Relaxed point defects in Mg2SiO4 (Pnma)

Each is one defect in a periodic cell, named by the atoms that it adds and removes. Nearby atoms may have rearranged, and its site needn't be the most stable one. Unless it was free, the lattice is the bulk crystal's, which may come from another functional.

N in place of one O atom (Mg32NO63Si16, charge +1, atomic moments summing to 1.4 μB), loosely relaxed in r2SCAN:
112
Lattice="0 -5.9744 -9.5041 0 5.9744 -9.5041 10.1835 -5.9744 0" pbc="T T T"
O 1.66 -0.253 -17.709
Si 0.936 -1.538 -16.986
Mg 5.094 -2.984 -16.632
Si 9.238 -4.477 -16.291
O 8.544 -5.778 -15.579
O 8.544 -3.174 -15.578
O 0.575 1.509 -15.609
O 6.031 -1.498 -15.52
O 0.931 -1.501 -15.367
O 5.64 -4.479 -15.311
O 3.434 -3.181 -15.318
O 3.462 0.172 -15.293
Si 4.14 -4.48 -14.601
Mg 10.179 -5.989 -14.252
Mg 2.828 -1.514 -14.28
Mg 7.364 -4.477 -14.216
Mg 10.175 -2.988 -14.241
Si 6.051 -1.492 -13.901
O 6.754 -6.16 -13.202
O 9.257 -4.489 -13.16
O 6.758 -2.792 -13.192
O 4.551 -1.492 -13.192
O 4.157 -4.475 -12.982
O 9.642 -7.479 -12.921
O 1.665 -2.804 -12.934
O 1.662 -0.204 -12.931
Si 0.96 -1.506 -12.224
Mg 7.891 -7.461 -11.861
Mg 5.088 -5.967 -11.879
Mg 2.264 -4.491 -11.912
Mg 5.097 -2.988 -11.88
Mg 5.114 0.023 -11.894
Mg 2.28 1.512 -11.938
Mg 7.905 -1.506 -11.837
Si 9.229 -4.489 -11.542
O 8.477 -9.167 -10.848
O 6.024 -7.456 -10.776
O 8.535 -5.796 -10.826
O 0.518 -4.469 -10.828
O 8.516 -3.197 -10.824
O 6.01 -1.487 -10.773
O 0.552 1.49 -10.84
O 3.417 -5.77 -10.563
O 5.626 -4.472 -10.553
O 0.952 -1.519 -10.587
O 3.44 0.247 -10.605
O 5.647 1.513 -10.569
O 3.44 2.825 -10.578
O 0.926 4.476 -10.611
O 3.407 -3.169 -10.521
Si 4.149 1.533 -9.866
Si 4.13 -4.483 -9.841
Mg 2.901 -1.385 -9.663
Mg 10.039 -8.945 -9.59
Mg 2.819 -7.468 -9.549
Mg 7.364 -4.481 -9.468
Mg 10.176 -2.995 -9.519
Mg 0.007 0.013 -9.538
Mg 10.178 -0.011 -9.511
Mg 7.346 1.481 -9.468
Si 6.052 -7.467 -9.159
Si 6.043 -1.493 -9.156
O 4.529 -1.49 -8.457
O 9.266 -10.439 -8.407
O 6.765 -8.766 -8.446
O 4.553 -7.464 -8.448
O 6.771 -6.173 -8.443
O 9.264 -4.504 -8.403
O 6.742 -2.795 -8.445
O 6.746 -0.194 -8.441
O 9.67 -7.491 -8.194
O 4.16 -4.504 -8.222
O 9.623 -1.51 -8.19
O 1.704 -0.217 -8.214
O 4.163 1.501 -8.248
O 1.641 3.143 -8.195
N 1.661 -2.897 -7.986
Si 0.922 -1.383 -7.408
Mg 2.297 1.519 -7.155
Mg 7.886 -7.475 -7.072
Mg 5.137 -5.978 -7.123
Mg 2.34 -4.73 -7.109
Mg 5.093 -2.986 -7.132
Mg 7.904 -1.5 -7.089
Mg 5.093 0.007 -7.129
Si 9.231 -4.487 -6.784
O 8.532 -5.796 -6.079
O 8.528 -3.188 -6.073
O 0.552 1.477 -6.081
O 6.021 -1.487 -6.03
O 5.644 -4.471 -5.812
O 3.418 -3.186 -5.832
O 0.92 -1.448 -5.816
O 3.429 0.198 -5.816
Si 4.151 -4.473 -5.101
Mg 2.827 -1.481 -4.767
Mg 0.001 2.98 -4.753
Mg 10.161 -5.957 -4.718
Mg 7.363 -4.469 -4.716
Si 6.046 -1.483 -4.412
O 6.756 -6.162 -3.696
O 9.236 -4.481 -3.654
O 6.753 -2.782 -3.702
O 4.546 -1.481 -3.702
O 4.166 -4.462 -3.489
O 9.63 -7.47 -3.424
O 1.657 -2.787 -3.449
O 1.652 -0.189 -3.427
Si 0.95 -1.494 -2.722
Mg 5.1 -2.969 -2.386
Si 9.201 -4.497 -2.04
O 8.508 -5.791 -1.314

N in place of one O atom (Mg32NO63Si16, charge +3), loosely relaxed in r2SCAN:
112
Lattice="0 -5.9744 -9.5041 0 5.9744 -9.5041 10.1835 -5.9744 0" pbc="T T T"
O 1.681 -0.3 -17.718
Si 0.932 -1.577 -17
Mg 5.077 -2.985 -16.673
Si 9.283 -4.452 -16.316
O 0.656 1.592 -15.659
O 8.632 -5.765 -15.587
O 8.565 -3.18 -15.571
O 6.004 -1.526 -15.57
O 0.959 -1.48 -15.379
O 5.66 -4.442 -15.301
O 3.444 -3.163 -15.322
O 3.674 0.099 -15.217
Si 4.16 -4.448 -14.595
Mg 0.019 -2.989 -14.263
Mg 2.774 -1.587 -14.263
Mg 10.178 -6.001 -14.233
Mg 7.393 -4.471 -14.235
Mg 10.128 -2.948 -14.197
Si 5.924 -1.532 -13.966
O 6.731 -6.143 -13.229
O 9.261 -4.495 -13.155
O 6.838 -2.607 -13.184
O 4.482 -1.595 -13.157
O 4.175 -4.464 -12.976
O 9.637 -7.49 -12.923
O 1.647 -2.819 -12.935
O 1.666 -0.221 -12.938
Si 0.951 -1.516 -12.217
Mg 2.264 1.536 -11.975
Mg 7.873 -7.471 -11.889
Mg 5.075 -5.97 -11.88
Mg 2.241 -4.469 -11.881
Mg 5.096 -3.011 -11.84
Mg 5.012 -0.034 -11.754
Mg 7.969 -1.632 -11.703
Si 9.254 -4.554 -11.532
O 8.425 -9.177 -10.856
O 8.445 0.167 -10.858
O 6.022 -7.46 -10.81
O 8.566 -5.861 -10.825
O 0.465 -4.474 -10.841
O 8.526 -3.281 -10.792
O 6.045 -1.48 -10.796
O 0.574 1.451 -10.845
O 3.401 -5.77 -10.566
O 0.955 -1.551 -10.579
O 3.395 0.257 -10.584
O 5.611 1.501 -10.56
O 3.419 2.836 -10.589
O 0.909 4.458 -10.592
O 5.618 -4.478 -10.533
O 3.386 -3.174 -10.485
Si 4.113 1.553 -9.857
Si 4.115 -4.497 -9.832
Mg 2.895 -1.38 -9.664
Mg 9.977 -8.941 -9.628
Mg 2.818 -7.475 -9.569
Mg 7.389 -4.511 -9.48
Mg 0.049 -0.035 -9.519
Mg 10.172 -0.021 -9.516
Mg 7.322 1.482 -9.476
Mg 0.019 2.932 -9.517
Si 6.073 -7.489 -9.197
Si 6.077 -1.478 -9.168
O 6.778 -8.778 -8.463
O 4.571 -7.46 -8.489
O 6.81 -6.2 -8.473
O 6.774 -2.79 -8.477
O 4.556 -1.482 -8.499
O 9.294 -10.44 -8.425
O 9.3 -4.559 -8.408
O 6.771 -0.186 -8.442
O 4.151 -4.524 -8.203
O 9.629 -1.528 -8.208
O 1.754 -0.323 -8.166
O 4.142 1.506 -8.242
O 1.635 3.098 -8.189
O 9.776 -7.617 -8.139
N 2.078 -2.854 -7.281
Si 0.937 -1.387 -7.269
Mg 5.206 -5.967 -7.239
Mg 5.149 -2.976 -7.221
Mg 7.905 -7.495 -7.087
Mg 2.441 -4.957 -7.055
Mg 7.929 -1.468 -7.11
Mg 5.095 0.027 -7.143
Mg 2.307 1.51 -7.132
Si 9.249 -4.492 -6.796
O 2.999 -2.679 -6.41
O 8.48 -5.759 -6.074
O 8.568 -3.156 -6.113
O 5.994 -1.476 -6.06
O 0.552 1.464 -6.066
O 5.655 -4.319 -5.91
O 3.435 0.239 -5.812
O 0.805 -1.341 -5.693
Si 4.739 -5.041 -4.793
Mg 7.432 -4.281 -4.822
Mg 10.081 -5.918 -4.66
Mg 2.748 -1.257 -4.669
Si 6.008 -1.458 -4.44
O 6.144 -5.866 -4.054
O 9.154 -4.462 -3.665
O 6.718 -2.759 -3.733
O 4.505 -1.479 -3.743
O 4.124 -4.433 -3.463
O 1.649 -2.737 -3.471
O 9.589 -7.455 -3.366
O 1.601 -0.142 -3.378
Si 0.923 -1.476 -2.697
Mg 5.079 -2.957 -2.389
Si 9.149 -4.502 -2.049

N in place of one O atom (Mg32NO63Si16, charge +2, atomic moments summing to 0.7 μB), loosely relaxed in r2SCAN:
112
Lattice="0 -5.9744 -9.5041 0 5.9744 -9.5041 10.1835 -5.9744 0" pbc="T T T"
O 1.697 -0.258 -17.678
Si 0.947 -1.544 -16.983
Mg 5.079 -2.986 -16.667
Si 9.277 -4.491 -16.281
O 8.558 -5.786 -15.575
O 8.559 -3.194 -15.569
O 6 -1.524 -15.574
O 0.6 1.482 -15.565
O 0.95 -1.498 -15.362
O 5.653 -4.442 -15.299
O 3.438 -3.164 -15.319
O 3.662 0.107 -15.216
Si 4.149 -4.458 -14.6
Mg 0.013 -2.987 -14.254
Mg 2.766 -1.575 -14.267
Mg 10.176 -5.992 -14.236
Mg 7.392 -4.483 -14.24
Mg 10.162 -2.976 -14.226
Si 5.921 -1.528 -13.97
O 6.718 -6.151 -13.218
O 6.837 -2.601 -13.188
O 4.48 -1.6 -13.16
O 9.24 -4.495 -13.139
O 4.174 -4.471 -12.982
O 9.638 -7.488 -12.911
O 1.643 -2.825 -12.93
O 1.668 -0.228 -12.924
Si 0.955 -1.521 -12.205
Mg 2.258 1.522 -11.963
Mg 7.877 -7.47 -11.877
Mg 5.068 -5.981 -11.889
Mg 2.253 -4.483 -11.897
Mg 5.096 -3.015 -11.841
Mg 4.997 -0.05 -11.751
Mg 7.981 -1.63 -11.715
Si 9.245 -4.546 -11.521
O 8.446 -9.182 -10.841
O 6.023 -7.471 -10.806
O 8.56 -5.852 -10.811
O 0.482 -4.481 -10.837
O 8.524 -3.268 -10.778
O 6.062 -1.482 -10.801
O 0.566 1.46 -10.835
O 3.405 -5.777 -10.576
O 0.956 -1.554 -10.57
O 3.39 0.235 -10.564
O 5.611 1.488 -10.557
O 3.418 2.823 -10.578
O 0.92 4.466 -10.597
O 5.629 -4.494 -10.55
O 3.416 -3.177 -10.517
Si 4.111 1.535 -9.85
Si 4.124 -4.5 -9.846
Mg 10.011 -8.953 -9.59
Mg 2.821 -7.469 -9.553
Mg 2.873 -1.419 -9.596
Mg 7.379 -4.501 -9.463
Mg 0.045 -0.023 -9.498
Mg 7.333 1.478 -9.47
Mg 0.025 2.947 -9.503
Mg 0.006 5.961 -9.502
Si 6.076 -7.491 -9.192
Si 6.082 -1.477 -9.17
O 6.784 -8.78 -8.463
O 4.575 -7.469 -8.489
O 6.806 -6.202 -8.469
O 6.75 -2.793 -8.466
O 4.568 -1.441 -8.517
O 9.308 -10.455 -8.399
O 9.28 -4.53 -8.401
O 6.789 -0.189 -8.447
O 4.168 -4.538 -8.228
O 9.641 -1.511 -8.193
O 1.687 -0.179 -8.178
O 4.154 1.511 -8.236
O 1.652 3.136 -8.186
O 9.788 -7.595 -8.149
N 2.132 -2.723 -7.549
Si 0.996 -1.373 -7.316
Mg 5.178 -5.96 -7.241
Mg 5.035 -2.949 -7.207
Mg 7.935 -7.504 -7.09
Mg 7.914 -1.477 -7.102
Mg 5.097 0.026 -7.142
Mg 2.293 1.521 -7.14
Mg 2.396 -4.795 -7.023
Si 9.247 -4.485 -6.789
O 3.033 -2.73 -6.485
O 8.481 -5.757 -6.071
O 8.558 -3.156 -6.099
O 5.987 -1.474 -6.056
O 0.546 1.482 -6.055
O 5.642 -4.301 -5.906
O 3.43 0.234 -5.818
O 0.826 -1.362 -5.732
Si 4.725 -5.031 -4.796
Mg 7.426 -4.289 -4.821
Mg 2.751 -1.355 -4.761
Mg 10.11 -5.936 -4.682
Si 6.004 -1.467 -4.439
O 6.138 -5.863 -4.057
O 9.165 -4.474 -3.662
O 6.723 -2.763 -3.725
O 4.499 -1.499 -3.747
O 4.12 -4.442 -3.45
O 1.654 -2.761 -3.463
O 9.606 -7.465 -3.378
O 1.625 -0.163 -3.402
Si 0.942 -1.484 -2.708
Mg 5.073 -2.967 -2.383
Si 9.166 -4.505 -2.045
O 8.461 -5.81 -1.35

N in place of one O atom (Mg80NO159Si40, charge -1), relaxed in r2SCAN:
280
Lattice="-10.1835 -5.9744 9.5041 10.1835 -5.9744 9.5041 0 5.9744 14.2561" pbc="T T T"
Mg 0.005 -0.003 0.006
Mg -2.271 -1.494 2.421
O 0.924 -1.507 3.645
Mg 2.822 -1.493 4.721
Mg 0.019 0.002 4.747
Mg -0.003 -2.988 4.758
O -3.425 -2.789 5.809
O -0.921 1.496 5.86
O 1.658 -2.795 6.074
O -0.549 -1.491 6.073
O 1.656 -0.194 6.08
Si 0.949 -1.495 6.784
Mg -5.096 -2.997 7.134
Mg 5.097 -2.988 7.133
Mg -2.277 -1.495 7.173
Si -0.956 -4.48 7.486
Si -0.946 1.495 7.477
O 0.548 -4.482 8.191
O -1.653 -3.175 8.19
O -4.146 -1.477 8.236
O -1.654 0.197 8.189
O 0.553 1.495 8.188
O -4.529 -4.48 8.393
O -6.741 -3.18 8.38
O 3.434 -3.181 8.447
O 0.93 -1.496 8.402
O 5.64 -4.482 8.453
Si -6.036 -4.48 9.185
Si 4.138 -4.481 9.157
Mg -0.012 -5.974 9.51
Mg 7.371 -4.478 9.548
Mg -0.012 -2.987 9.511
Mg 2.818 -1.493 9.468
Mg 0.002 0.002 9.507
Mg 0.004 2.99 9.504
Mg -2.871 -4.481 9.551
Si -4.123 -1.474 9.857
O -3.384 -6.207 10.562
O 6.751 -6.165 10.568
O -0.93 -4.48 10.62
O -3.383 -2.754 10.56
O 6.75 -2.795 10.573
O 4.545 -1.495 10.567
O -5.624 -1.449 10.551
O -3.419 -0.167 10.57
O -0.926 1.497 10.614
O -8.547 -6.188 10.812
O 1.662 -6.168 10.819
N -6.017 -4.481 10.805
O 4.161 -4.481 10.775
O 1.662 -2.793 10.823
O -0.541 -1.487 10.83
O 1.665 -0.191 10.823
Si 0.959 -1.492 11.534
Mg -7.839 -4.481 11.784
Mg 2.272 -4.482 11.843
Mg 2.276 1.501 11.844
Mg -2.28 -7.464 11.92
Mg 5.094 -5.974 11.883
Mg -5.114 -5.943 11.856
Mg -5.114 -3.019 11.854
Mg 5.092 -2.987 11.884
Mg -2.279 -1.498 11.918
Mg -5.085 -0.002 11.881
Mg 5.09 0.003 11.886
Si -0.955 -4.481 12.237
Si 9.246 -4.481 12.229
Si -0.954 1.49 12.231
O 8.532 -5.779 12.941
O -9.62 -4.481 12.927
O 0.55 -4.481 12.941
O 8.531 -3.183 12.942
O -1.657 0.191 12.945
O 0.548 1.49 12.936
O -1.659 2.791 12.942
O -4.158 -7.469 12.995
O 6.027 -7.464 12.988
O -1.653 -5.784 12.951
O -1.65 -3.178 12.952
O -4.156 -1.493 12.991
O 6.024 -1.495 12.993
O 0.936 -7.469 13.147
O 0.926 4.481 13.145
O 3.434 -5.782 13.194
O 5.64 -4.48 13.203
O 3.435 -3.181 13.198
O 0.938 -1.494 13.152
O 3.432 0.195 13.2
O -6.756 -5.796 13.263
O -4.534 -4.481 13.266
O -6.756 -3.166 13.261
Si -6.047 -4.481 13.93
Si 4.138 -4.483 13.909
Si 4.132 1.499 13.913
Mg 2.82 -7.476 14.218
Mg -7.359 -1.494 14.221
Mg 2.82 -1.492 14.219
Mg 0.002 -8.963 14.257
Mg 0.001 -5.977 14.258
Mg -2.821 -4.482 14.31
Mg 7.376 -4.482 14.295
Mg 0.001 -2.988 14.26
Mg 0 -0.002 14.259
Mg -2.816 1.491 14.298
Mg 0.007 2.985 14.254
Si -4.137 -7.466 14.611
Si 6.05 -7.464 14.607
Si -4.134 -1.497 14.607
Si 6.049 -1.497 14.611
O -3.432 -8.771 15.322
O -5.634 -7.478 15.328
O 4.548 -7.465 15.307
O -3.421 -6.177 15.337
O 6.752 -6.161 15.316
O -3.42 -2.786 15.334
O 6.753 -2.798 15.321
O -5.632 -1.485 15.323
O 4.547 -1.497 15.316
O -3.428 -0.192 15.317
O 6.753 -0.198 15.323
O -0.928 -4.481 15.37
O -0.931 1.488 15.367
O 4.16 -4.482 15.526
O 4.157 1.484 15.531
O 1.655 -8.773 15.56
O -0.546 -7.469 15.575
O 1.66 -6.17 15.569
O -6.024 -4.48 15.558
O -8.527 -2.793 15.58
O 1.663 -2.796 15.574
O -0.544 -1.495 15.581
O 1.662 -0.196 15.574
O 1.649 3.163 15.575
O -0.559 4.463 15.577
Si 0.958 -7.474 16.281
Si 0.957 -1.496 16.286
Si 0.946 4.466 16.282
Mg -5.09 -5.974 16.637
Mg 5.09 -5.98 16.638
Mg -7.901 -4.479 16.593
Mg 2.274 -4.488 16.596
Mg -5.091 -2.986 16.636
Mg 5.092 -2.99 16.636
Mg -5.083 0 16.63
Mg 5.092 0 16.635
Mg 2.273 1.494 16.596
Mg -2.27 -7.468 16.675
Mg -2.275 -1.495 16.675
Mg 7.915 -1.493 16.673
Si -0.952 -10.454 16.985
Si -0.954 -4.48 16.988
Si -0.955 1.489 16.985
O 0.547 -10.456 17.69
O -1.659 -9.155 17.698
O -4.159 -7.469 17.749
O -1.658 -5.779 17.7
O 0.549 -4.477 17.692
O -1.656 -3.179 17.701
O 8.527 -3.18 17.692
O -4.156 -1.494 17.745
O 6.026 -1.494 17.743
O -1.658 0.189 17.698
O 0.545 1.488 17.694
O -1.661 2.789 17.697
O 0.928 -7.468 17.897
O 3.426 -5.783 17.946
O 3.432 -3.183 17.949
O 0.933 -1.495 17.904
O -6.748 0.195 17.932
O -4.539 1.496 17.939
O -6.749 -5.782 17.96
O -4.543 -4.481 17.963
O 5.636 -4.478 17.955
O -6.751 -3.177 17.957
O 3.434 0.187 17.952
O 5.638 1.49 17.959
O 3.43 2.787 17.953
Si -6.042 1.495 18.645
Si -6.046 -4.478 18.665
Si 4.134 -4.487 18.662
Si 4.136 1.489 18.663
Mg 0.006 -8.958 19.014
Mg 2.84 -7.522 18.965
Mg 0.008 -5.974 19.007
Mg 7.368 -4.477 19.048
Mg 0 -2.986 19.014
Mg -7.362 -1.484 18.971
Mg 2.819 -1.498 18.971
Mg -0.003 -0.001 19.014
Mg -2.817 -4.481 19.056
Mg -2.821 1.493 19.056
Si -4.137 -7.468 19.365
Si -4.134 -1.496 19.363
Si 6.05 -1.49 19.36
O -0.936 -10.455 20.115
O -3.434 -6.168 20.079
O -0.931 -4.478 20.119
O -3.431 -2.798 20.074
O 6.756 -2.789 20.072
O -5.636 -1.494 20.064
O 4.549 -1.493 20.066
O -3.425 -0.197 20.069
O 6.753 -0.19 20.072
O -0.929 1.492 20.122
O 1.637 -8.75 20.315
O -0.559 -7.451 20.329
O 1.651 -6.151 20.325
O -6.023 -4.479 20.284
O 4.159 -4.472 20.28
O -8.526 -2.791 20.322
O 1.661 -2.792 20.326
O -0.548 -1.494 20.332
O 9.637 -1.493 20.326
O -8.528 -0.188 20.313
O 1.661 -0.193 20.326
O -6.017 1.495 20.252
O 4.16 1.489 20.282
Si 0.947 -7.454 21.032
Si -9.226 -1.487 21.033
Si 0.953 -1.493 21.038
Mg 2.275 -4.482 21.345
Mg 2.27 1.495 21.35
Mg -2.271 -7.468 21.43
Mg -5.095 -2.98 21.393
Mg 5.095 -2.987 21.384
Mg -2.28 -1.49 21.432
Mg 7.917 -1.492 21.427
Mg -5.096 0.011 21.392
Mg 5.095 0 21.387
Si -0.954 -4.478 21.737
O -1.661 -5.778 22.45
O 0.548 -4.477 22.444
O -1.653 0.189 22.447
O 8.524 0.194 22.449
O -1.657 -3.178 22.45
O -4.148 -1.509 22.495
O 6.028 -1.492 22.493
O -6.742 0.194 22.637
O 0.926 -7.456 22.651
O 3.432 -5.775 22.699
O -4.549 -4.483 22.71
O 5.641 -4.477 22.705
O -6.759 -3.179 22.702
O 3.436 -3.174 22.698
O 0.933 -1.493 22.655
O 3.435 0.193 22.7
Si 4.139 -4.476 23.409
Mg 2.818 -1.492 23.721
Mg -7.344 -1.439 23.72
Mg 0.02 -8.964 23.752
Mg 0.002 -5.974 23.761
Mg -2.818 -4.484 23.803
Mg -0.002 -2.986 23.763
Si -4.124 -1.513 24.116
Si 6.05 -1.492 24.111
O -3.421 -2.82 24.829
O 6.753 -2.793 24.821
O -5.625 -1.54 24.81
O 4.547 -1.49 24.815
O -0.928 -4.482 24.87
O 4.164 -4.477 25.026
O -0.548 -7.467 25.078
O 1.659 -6.166 25.074
O 1.664 -2.794 25.072
O -0.543 -1.497 25.084
Si 0.952 -7.465 25.788
Si 0.958 -1.495 25.786
Mg 2.276 -4.482 26.091
Mg -5.087 -2.986 26.141
Mg 5.096 -2.984 26.133
Si -0.954 -4.479 26.488
O -1.66 -5.78 27.199
O 0.549 -4.48 27.19
O -1.658 -3.179 27.202
O 0.929 -7.463 27.405
O 3.436 -3.179 27.435
Mg 0.003 -5.97 28.515
Mg -2.816 -4.475 28.556
O -0.934 -4.48 29.623
Mg 2.307 -4.48 30.868

N in place of one O atom (Mg80NO159Si40, atomic moments summing to 0.7 μB), relaxed in r2SCAN:
280
Lattice="-10.1835 -5.9744 9.5041 10.1835 -5.9744 9.5041 0 5.9744 14.2561" pbc="T T T"
Mg 0 -0.001 -0.001
Mg -2.272 -1.495 2.413
O 0.931 -1.496 3.643
Mg 2.822 -1.494 4.716
Mg 0.001 -2.987 4.751
Mg 0 -0.001 4.752
O -3.424 -2.788 5.801
O -0.932 1.493 5.861
O 1.662 -2.794 6.065
O -0.545 -1.494 6.072
O 1.66 -0.193 6.067
Si 0.956 -1.494 6.778
Mg -5.082 -2.983 7.096
Mg 5.095 -2.99 7.132
Mg -2.271 -1.495 7.167
Si -0.953 -4.481 7.477
Si -0.955 1.492 7.478
O 0.549 -4.481 8.183
O -1.658 -3.18 8.188
O -4.158 -1.501 8.237
O -1.659 0.191 8.191
O 0.547 1.492 8.184
O -4.537 -4.48 8.387
O 5.64 -4.483 8.449
O -6.747 -3.168 8.383
O 3.434 -3.181 8.442
O 0.933 -1.495 8.396
Si -6.051 -4.48 9.079
Si 4.138 -4.482 9.153
Mg 0 -5.973 9.503
Mg -2.827 -4.481 9.532
Mg 7.367 -4.48 9.545
Mg 0 -2.988 9.504
Mg 2.82 -1.494 9.463
Mg 0.003 0 9.503
Mg -0.001 2.986 9.503
Si -4.135 -1.512 9.855
O -3.411 -6.163 10.571
O 6.753 -6.167 10.563
O -0.929 -4.48 10.613
O -3.41 -2.799 10.57
O 6.752 -2.795 10.569
O -5.637 -1.541 10.569
O 4.546 -1.493 10.563
O -3.445 -0.202 10.565
O -0.933 1.491 10.611
O -8.535 -6.177 10.814
O 1.663 -6.168 10.815
N -6.09 -4.481 10.766
O 4.161 -4.48 10.771
O 1.663 -2.793 10.817
O -0.542 -1.492 10.824
O 1.663 -0.192 10.818
Si 0.96 -1.492 11.529
Mg -7.926 -4.481 11.84
Mg 2.274 -4.481 11.838
Mg 2.276 1.497 11.839
Mg -2.263 -7.471 11.921
Mg -5.032 -5.966 11.936
Mg 5.094 -5.972 11.876
Mg -5.032 -2.997 11.935
Mg 5.093 -2.987 11.881
Mg -2.263 -1.49 11.92
Mg -5.095 -0.012 11.88
Si -0.955 -4.48 12.23
Si 9.226 -4.481 12.231
Si -0.953 1.494 12.229
O -1.657 -5.781 12.946
O 8.522 -5.782 12.942
O -9.64 -4.481 12.938
O 0.549 -4.481 12.935
O -1.656 -3.18 12.946
O 8.523 -3.179 12.943
O -1.656 0.193 12.942
O 0.549 1.493 12.934
O -1.658 2.794 12.941
O -4.142 -7.473 13.001
O 6.028 -7.464 12.98
O -4.142 -1.489 12.997
O 6.024 -1.491 12.99
O 0.933 -7.468 13.144
O 0.936 -1.493 13.147
O 0.931 4.482 13.143
O -6.737 -5.788 13.218
O 3.433 -5.78 13.19
O 5.64 -4.48 13.2
O -6.737 -3.174 13.218
O 3.434 -3.179 13.194
O 3.434 0.2 13.196
O -4.527 -4.481 13.252
Si -6.047 -4.481 13.925
Si 4.138 -4.481 13.905
Si 4.139 1.501 13.906
Mg 2.82 -7.468 14.209
Mg -7.362 -1.492 14.219
Mg 2.822 -1.491 14.215
Mg -0.001 -8.96 14.253
Mg 0.005 -5.974 14.254
Mg -2.802 -4.482 14.321
Mg 7.366 -4.477 14.297
Mg 0.006 -2.987 14.255
Mg 0.004 0.001 14.256
Mg -2.815 1.494 14.295
Mg 0.003 2.987 14.253
Si -4.126 -7.472 14.619
Si 6.054 -7.461 14.597
Si -4.125 -1.491 14.616
Si 6.048 -1.49 14.607
O -3.425 -8.775 15.327
O -5.63 -7.472 15.317
O 4.551 -7.462 15.298
O -3.423 -6.173 15.333
O 6.756 -6.163 15.318
O -3.421 -2.79 15.329
O 6.752 -2.792 15.318
O -5.629 -1.491 15.313
O 4.546 -1.49 15.313
O -3.424 -0.188 15.324
O 6.753 -0.19 15.319
O -0.924 -4.48 15.368
O -0.928 1.493 15.363
O -6.026 -4.482 15.543
O 4.162 -4.482 15.523
O 4.163 1.504 15.524
O 1.657 -8.767 15.557
O -0.546 -7.466 15.574
O 1.663 -6.168 15.568
O -8.525 -2.794 15.57
O 1.665 -2.794 15.569
O -0.542 -1.493 15.576
O 1.665 -0.193 15.569
O 1.66 3.175 15.567
O -0.551 4.474 15.574
Si 0.956 -7.468 16.278
Si 0.96 -1.494 16.281
Si 0.951 4.473 16.281
Mg -5.09 -5.975 16.639
Mg 5.094 -5.978 16.632
Mg -7.909 -4.481 16.595
Mg 2.277 -4.483 16.591
Mg -5.09 -2.988 16.635
Mg 5.093 -2.987 16.632
Mg -5.086 0.001 16.63
Mg 5.095 0.005 16.632
Mg 2.275 1.495 16.591
Mg -2.268 -7.469 16.679
Mg -2.266 -1.493 16.675
Mg 7.911 -1.495 16.673
Si -0.953 -10.456 16.982
Si -0.948 -4.48 16.986
Si -0.951 1.494 16.981
O 0.55 -10.456 17.683
O -1.658 -9.156 17.696
O -4.158 -7.469 17.745
O -1.655 -5.78 17.697
O 0.553 -4.481 17.691
O -1.654 -3.179 17.697
O 8.523 -3.182 17.694
O -4.153 -1.496 17.736
O 6.024 -1.493 17.74
O -1.654 0.193 17.693
O 0.551 1.493 17.688
O -1.657 2.793 17.692
O 0.932 -7.469 17.895
O 3.437 -5.79 17.948
O 5.641 -4.483 17.95
O -6.751 -3.181 17.949
O 3.434 -3.186 17.947
O 0.936 -1.493 17.899
O -6.75 0.192 17.934
O 3.436 0.195 17.944
O -4.541 1.496 17.943
O 3.435 2.796 17.946
O -6.75 -5.781 17.952
O -4.543 -4.48 17.958
O 5.641 1.499 17.951
Si -6.046 1.495 18.642
Si -6.046 -4.48 18.662
Si 4.14 -4.487 18.656
Si 4.14 1.495 18.657
Mg 0.001 -8.961 19.008
Mg 2.817 -7.483 18.964
Mg 0.004 -5.973 19.008
Mg 7.364 -4.487 19.048
Mg 0.005 -2.987 19.01
Mg -7.364 -1.493 18.963
Mg 2.822 -1.494 18.966
Mg 0.004 0.001 19.007
Mg -2.814 1.494 19.043
Mg -2.815 -4.483 19.051
Si -4.136 -7.468 19.362
Si -4.129 -1.5 19.352
Si 6.048 -1.496 19.358
O -0.932 -10.455 20.117
O -3.431 -6.167 20.073
O -0.93 -4.479 20.118
O -3.426 -2.797 20.072
O 6.753 -2.797 20.068
O -5.633 -1.499 20.053
O 4.546 -1.497 20.063
O -3.424 -0.197 20.06
O 6.752 -0.195 20.069
O -0.929 1.494 20.115
O 1.649 -8.759 20.318
O -0.551 -7.461 20.327
O 1.66 -6.163 20.32
O -6.022 -4.478 20.28
O 4.163 -4.491 20.274
O -8.524 -2.795 20.32
O 1.664 -2.793 20.321
O -0.543 -1.493 20.327
O 9.635 -1.495 20.325
O -8.528 -0.196 20.309
O 1.664 -0.192 20.32
O -6.024 1.494 20.256
O 4.163 1.493 20.275
Si 0.951 -7.461 21.033
Si -9.229 -1.494 21.03
Si 0.959 -1.492 21.033
Mg 2.274 -4.481 21.342
Mg 2.275 1.494 21.343
Mg -2.273 -7.466 21.426
Mg -5.091 -5.972 21.385
Mg -5.089 -2.982 21.386
Mg 5.095 -2.992 21.381
Mg -2.27 -1.492 21.423
Mg 7.911 -1.495 21.424
Mg -5.082 -0.004 21.354
Mg 5.093 -0.002 21.383
Si -0.955 -4.479 21.735
O -1.661 -5.779 22.448
O 0.548 -4.48 22.44
O -1.658 -3.178 22.447
O -1.658 0.194 22.444
O 8.524 0.193 22.445
O -4.158 -1.485 22.495
O 6.025 -1.495 22.489
O -6.746 0.181 22.64
O 0.93 -7.466 22.651
O 3.435 -5.784 22.695
O -4.543 -4.477 22.704
O 5.641 -4.486 22.7
O -6.748 -3.171 22.702
O 3.435 -3.183 22.693
O 0.934 -1.493 22.65
O 3.433 0.192 22.696
Si 4.14 -4.483 23.406
Mg -7.367 -1.477 23.717
Mg 2.82 -1.495 23.716
Mg 0 -8.961 23.76
Mg -0.002 -5.974 23.759
Mg -2.82 -4.474 23.801
Mg 0.002 -2.986 23.758
Si -4.136 -1.475 24.112
Si 6.049 -1.493 24.107
O -3.444 -2.785 24.822
O 6.753 -2.794 24.818
O 4.547 -1.492 24.812
O -5.637 -1.447 24.827
O -0.933 -4.478 24.868
O 4.163 -4.482 25.023
O -0.548 -7.467 25.079
O 1.66 -6.168 25.071
O 1.662 -2.795 25.069
O -0.543 -1.494 25.078
Si 0.954 -7.468 25.784
Si 0.959 -1.494 25.783
Mg 2.274 -4.481 26.089
Mg -5.094 -2.975 26.138
Mg 5.094 -2.985 26.129
Si -0.954 -4.482 26.485
O -1.66 -5.782 27.197
O 0.548 -4.482 27.189
O -1.658 -3.182 27.198
O 0.93 -7.469 27.401
O 3.433 -3.178 27.437
Mg -0.002 -5.976 28.509
Mg -2.817 -4.482 28.553
O -0.931 -4.481 29.619
Mg 2.264 -4.482 30.815
